Relaxed structures: Ac2GeI2

In Ac2GeI2, a fraction x of the Ge atoms was replaced by Si. Every composition used one cell of 10 atoms with 2 of these sites, and the atoms and the lattice relaxed.

Ac2GeI2 (C2/m), relaxed in rev-vdW-DF2 (VASP):
{"group": "C2/m", "cell": {"a": 8.019, "b": 4.637, "c": 11.287, "beta": 103.65}, "sites": [["Ac", "4i", 0.114, 0.5, 0.8424], ["Ge", "2a", 0, 0, 0], ["I", "4i", 0.2165, 0, 0.6494]]}

Ac2SiI2 (C2/m), relaxed in rev-vdW-DF2 (VASP):
{"group": "C2/m", "cell": {"a": 7.992, "b": 4.623, "c": 11.296, "beta": 103.58}, "sites": [["Ac", "4i", 0.1141, 0.5, 0.8429], ["I", "4i", 0.2165, 0, 0.6493], ["Si", "2a", 0, 0, 0]]}
